Relaxed structures: Im-3m Na(100) on Pm-3m ZrIr3(100)

8 cells of Na(100) on 9 of ZrIr3(100), with [011] along [010]; the film is strained by +0.0% and +0.0% in the plane and +0.6% along its normal. The learned potential PET-MAD placed the film on the substrate, for up to three pairs of terminations. DFT then relaxed up to 6 Å on each side of the interface, with the rest of the substrate held and the rest of the film rigid, and the same atoms of each slab alone.

The interface (Ir81Na48Zr27), relaxed in r2SCAN+rVV10:
156
Lattice="11.8282 0 0 0 11.8282 0 0 0 35.84" pbc="T T F"
Zr 0.004 0 6.969
Zr 3.947 0 6.969
Zr 7.889 0 6.969
Ir 1.975 1.968 7.02
Ir 5.917 1.968 7.02
Ir 9.86 1.968 7.02
Zr 0.004 3.942 6.969
Zr 3.947 3.942 6.969
Zr 7.889 3.942 6.969
Ir 1.975 5.911 7.02
Ir 5.917 5.911 7.02
Ir 9.86 5.911 7.02
Zr 0.004 7.885 6.969
Zr 3.947 7.885 6.969
Zr 7.889 7.885 6.969
Ir 1.975 9.854 7.02
Ir 5.917 9.854 7.02
Ir 9.86 9.854 7.02
Ir 1.973 0 8.912
Ir 5.916 0 8.912
Ir 9.859 0 8.912
Ir 0.003 1.969 8.912
Ir 3.946 1.969 8.912
Ir 7.889 1.969 8.912
Ir 1.973 3.943 8.912
Ir 5.916 3.943 8.912
Ir 9.859 3.943 8.912
Ir 0.003 5.912 8.912
Ir 3.946 5.912 8.912
Ir 7.889 5.912 8.912
Ir 1.973 7.885 8.912
Ir 5.916 7.885 8.912
Ir 9.859 7.885 8.912
Ir 0.003 9.854 8.912
Ir 3.946 9.854 8.912
Ir 7.889 9.854 8.912
Zr 3.941 0.001 10.929
Zr 7.884 0.001 10.929
Zr 11.826 0.001 10.929
Ir 1.971 1.971 10.886
Ir 5.914 1.971 10.886
Ir 9.856 1.971 10.886
Zr 3.941 3.943 10.929
Zr 7.884 3.943 10.929
Zr 11.826 3.943 10.929
Ir 1.971 5.913 10.886
Ir 5.914 5.913 10.886
Ir 9.856 5.913 10.886
Zr 3.941 7.886 10.929
Zr 7.884 7.886 10.929
Zr 11.826 7.886 10.929
Ir 1.971 9.856 10.886
Ir 5.914 9.856 10.886
Ir 9.856 9.856 10.886
Ir 1.966 0 12.872
Ir 5.918 0 12.872
Ir 9.856 0 12.881
Ir 3.942 1.976 12.872
Ir 7.886 1.966 12.873
Ir 11.826 1.966 12.873
Ir 1.976 3.944 12.873
Ir 5.908 3.944 12.874
Ir 9.856 3.935 12.863
Ir 0.007 5.915 12.863
Ir 3.942 5.914 12.881
Ir 7.877 5.913 12.863
Ir 1.976 7.884 12.873
Ir 5.908 7.884 12.873
Ir 9.857 7.893 12.863
Ir 3.942 9.852 12.872
Ir 7.886 9.862 12.873
Ir 11.827 9.862 12.874
Zr 3.942 0 14.81
Zr 0.001 3.942 14.81
Zr 7.883 3.941 14.814
Ir 9.856 5.914 14.796
Zr 0.001 7.887 14.814
Zr 7.883 7.887 14.809
Zr 7.888 -0.001 14.858
Zr 11.824 0.002 14.862
Ir 1.976 1.966 14.858
Ir 5.907 1.965 14.856
Ir 9.855 1.973 14.875
Zr 3.941 3.947 14.86
Ir 1.969 5.915 14.874
Ir 5.915 5.913 14.876
Zr 3.943 7.882 14.858
Ir 1.977 9.863 14.856
Ir 5.909 9.862 14.858
Ir 9.857 9.855 14.875
Ir 2.003 0 16.745
Ir 5.882 -0.001 16.742
Ir 3.942 1.941 16.743
Ir 9.856 3.99 16.712
Ir 7.933 5.918 16.713
Ir 11.781 5.913 16.712
Ir 9.852 7.838 16.713
Ir 3.942 9.888 16.743
Ir 9.852 -0.001 16.783
Ir 0.01 2.008 16.753
Ir 7.872 1.997 16.753
Ir 1.938 3.933 16.753
Ir 5.94 3.927 16.752
Ir 3.941 5.916 16.783
Ir 1.947 7.898 16.752
Ir 5.948 7.896 16.752
Ir 0.015 9.83 16.751
Ir 7.876 9.823 16.753
Na 0.121 0.027 18.874
Na 3.922 3.819 18.877
Na 3.978 8.015 18.881
Na 7.754 11.798 18.882
Na 9.829 2.366 18.998
Na 6.304 5.873 18.994
Na 1.574 5.951 19
Na 9.907 9.464 18.998
Na 3.95 0.002 19.082
Na 9.857 5.913 19.139
Na 6.687 2.738 19.447
Na 1.237 9.117 19.436
Na 1.118 2.83 19.466
Na 6.824 8.952 19.466
Na 9.866 0.006 21.527
Na 3.953 5.914 21.527
Na 1.34 0.005 22.336
Na 3.955 2.618 22.339
Na 3.971 9.211 22.34
Na 6.575 11.822 22.344
Na 9.877 3.301 22.385
Na 0.665 5.924 22.39
Na 7.253 5.919 22.383
Na 9.881 8.539 22.388
Na 3.962 0.003 24.854
Na 9.876 0.003 24.854
Na 1.005 2.96 24.854
Na 6.919 2.96 24.854
Na 3.962 5.917 24.854
Na 9.876 5.917 24.854
Na 1.005 8.874 24.854
Na 6.919 8.874 24.854
Na 3.953 2.95 26.942
Na 9.867 2.95 26.942
Na 0.996 5.907 26.942
Na 6.91 5.907 26.942
Na 3.953 8.864 26.942
Na 9.867 8.864 26.942
Na 0.996 11.821 26.942
Na 6.91 11.821 26.942
Na 0.998 2.953 29.06
Na 6.912 2.953 29.06
Na 3.955 5.91 29.06
Na 9.869 5.91 29.06
Na 0.998 8.867 29.06
Na 6.912 8.867 29.06
Na 3.955 11.824 29.06
Na 9.869 11.824 29.06

The strained slab of Im-3m Na(100) alone (Na48), relaxed in r2SCAN+rVV10:
48
Lattice="11.8282 0 0 0 11.8282 0 0 0 24" pbc="T T F"
Na 1.006 0.009 6.493
Na 6.924 0.004 6.498
Na 3.968 2.963 6.489
Na 9.874 2.965 6.492
Na 1.012 5.925 6.487
Na 6.915 5.927 6.494
Na 3.963 8.884 6.5
Na 9.88 8.881 6.492
Na 3.962 0.016 8.689
Na 9.879 0.008 8.691
Na 1.008 2.97 8.685
Na 6.921 2.967 8.687
Na 3.956 5.921 8.69
Na 9.881 5.925 8.684
Na 1.005 8.879 8.689
Na 6.922 8.878 8.69
Na 1.006 0.01 10.847
Na 6.918 0.01 10.847
Na 3.964 2.966 10.85
Na 9.877 2.967 10.847
Na 6.919 5.923 10.844
Na 3.963 8.883 10.845
Na 9.876 8.88 10.85
Na 1.001 5.923 10.852
Na 3.962 0.012 13.062
Na 9.876 0.012 13.062
Na 1.005 2.969 13.062
Na 6.919 2.969 13.062
Na 3.962 5.926 13.062
Na 9.876 5.926 13.062
Na 1.005 8.883 13.062
Na 6.919 8.883 13.062
Na 0.996 0.001 15.151
Na 6.91 0.001 15.151
Na 3.953 2.958 15.151
Na 9.868 2.958 15.151
Na 0.996 5.915 15.151
Na 6.91 5.915 15.151
Na 3.953 8.872 15.151
Na 9.868 8.872 15.151
Na 3.955 0.004 17.268
Na 9.869 0.004 17.268
Na 0.998 2.961 17.268
Na 6.912 2.961 17.268
Na 3.955 5.918 17.268
Na 9.869 5.918 17.268
Na 0.998 8.875 17.268
Na 6.912 8.875 17.268

The interface (Ir81Na48Zr27), relaxed in r2SCAN+rVV10:
156
Lattice="11.8282 0 0 0 11.8282 0 0 0 35.84" pbc="T T F"
Ir 0.003 1.973 6.809
Ir 3.946 1.973 6.809
Ir 7.889 1.973 6.809
Ir 1.976 3.937 6.809
Ir 5.919 3.937 6.809
Ir 9.861 3.937 6.809
Ir 0.003 5.916 6.809
Ir 3.946 5.916 6.809
Ir 7.889 5.916 6.809
Ir 1.976 7.88 6.809
Ir 5.919 7.88 6.809
Ir 9.861 7.88 6.809
Ir 0.003 9.859 6.809
Ir 3.946 9.859 6.809
Ir 7.889 9.859 6.809
Ir 1.976 11.823 6.809
Ir 5.919 11.823 6.809
Ir 9.861 11.823 6.809
Zr 0.003 0.002 8.691
Zr 3.946 0.002 8.691
Zr 7.888 0.002 8.691
Ir 1.973 1.97 8.651
Ir 5.915 1.97 8.651
Ir 9.858 1.97 8.651
Zr 0.003 3.945 8.691
Zr 3.946 3.945 8.691
Zr 7.888 3.945 8.691
Ir 1.973 5.913 8.651
Ir 5.915 5.913 8.651
Ir 9.858 5.913 8.651
Zr 0.003 7.887 8.691
Zr 3.946 7.887 8.691
Zr 7.888 7.887 8.691
Ir 1.973 9.856 8.651
Ir 5.915 9.856 8.651
Ir 9.858 9.856 8.651
Ir 0.002 1.971 10.651
Ir 3.945 1.971 10.651
Ir 7.888 1.971 10.651
Ir 1.973 3.941 10.652
Ir 5.915 3.941 10.652
Ir 9.858 3.941 10.652
Ir 0.002 5.914 10.651
Ir 3.945 5.914 10.651
Ir 7.888 5.914 10.651
Ir 1.973 7.884 10.652
Ir 5.915 7.884 10.652
Ir 9.858 7.884 10.652
Ir 0.002 9.856 10.651
Ir 3.945 9.856 10.651
Ir 7.888 9.856 10.651
Ir 1.973 11.826 10.652
Ir 5.915 11.826 10.652
Ir 9.858 11.826 10.652
Zr 3.941 0.001 12.6
Ir 1.972 1.972 12.613
Ir 5.916 1.968 12.606
Ir 9.861 1.968 12.611
Zr 0.004 3.942 12.606
Zr 3.941 3.942 12.597
Zr 7.892 3.941 12.598
Ir 1.969 5.912 12.613
Ir 5.918 5.913 12.605
Ir 9.86 5.914 12.613
Zr 3.94 7.884 12.599
Zr 7.891 7.886 12.601
Zr 11.826 7.886 12.606
Ir 1.97 9.856 12.613
Ir 5.914 9.854 12.606
Ir 9.861 9.856 12.616
Zr 0.001 11.827 12.606
Zr 7.89 11.823 12.599
Ir 1.971 0.005 14.603
Ir 0.005 1.972 14.608
Ir 3.945 1.978 14.594
Ir 7.89 1.959 14.584
Ir 1.978 3.946 14.605
Ir 5.919 3.938 14.579
Ir 9.863 3.938 14.599
Ir 3.942 5.913 14.59
Ir 7.894 5.915 14.588
Ir 11.824 5.914 14.61
Ir 1.961 7.885 14.6
Ir 5.915 7.885 14.587
Ir 9.857 7.887 14.612
Ir 0.001 9.857 14.612
Ir 3.936 9.858 14.586
Ir 7.886 9.855 14.6
Ir 5.913 11.822 14.589
Ir 9.861 11.825 14.604
Zr 7.893 3.912 16.441
Zr 3.927 7.888 16.444
Zr 0.018 0.018 16.474
Zr 3.938 0.004 16.454
Ir 5.921 1.968 16.527
Zr 0 3.938 16.467
Zr 3.986 3.97 16.471
Ir 5.942 5.916 16.506
Zr 7.869 7.898 16.475
Zr 11.822 7.878 16.49
Ir 5.885 9.847 16.542
Zr 7.867 11.814 16.469
Ir 9.842 1.949 16.566
Ir 2.007 2 16.577
Ir 1.973 5.909 16.565
Ir 9.836 5.911 16.57
Ir 1.975 9.855 16.57
Ir 9.864 9.871 16.572
Na 4.43 1.861 19.127
Na 2.134 4.128 19.117
Na 8 5.512 19.136
Na 5.424 6.991 19.155
Na 3.642 10.12 19.235
Na 9.814 11.733 19.197
Na 7.359 2.066 19.315
Na 10.433 2.944 19.332
Na 11.164 5.943 19.314
Na 9.425 8.563 19.259
Na 0.471 9.793 19.264
Na 1.432 1.078 19.44
Na 2.214 7.175 19.372
Na 6.634 10.302 19.365
Na 5.144 4.511 21.435
Na 7.499 7.524 21.901
Na 8.583 4.12 22.448
Na 4.177 7.97 22.386
Na 5.008 1.077 22.48
Na 11.141 1.479 22.542
Na 1.699 4.484 22.519
Na 11.214 7.679 22.484
Na 1.883 10.673 22.52
Na 8.327 10.896 22.493
Na 2.123 1.588 25.06
Na 8.037 1.588 25.06
Na 5.08 4.545 25.06
Na 10.994 4.545 25.06
Na 2.123 7.503 25.06
Na 8.037 7.503 25.06
Na 5.08 10.46 25.06
Na 10.994 10.46 25.06
Na 5.072 1.578 27.148
Na 10.986 1.578 27.148
Na 2.115 4.535 27.148
Na 8.029 4.535 27.148
Na 5.072 7.492 27.148
Na 10.986 7.492 27.148
Na 2.115 10.449 27.148
Na 8.029 10.449 27.148
Na 2.116 1.581 29.266
Na 8.03 1.581 29.266
Na 5.073 4.538 29.266
Na 10.987 4.538 29.266
Na 2.116 7.495 29.266
Na 8.03 7.495 29.266
Na 5.073 10.452 29.266
Na 10.987 10.452 29.266
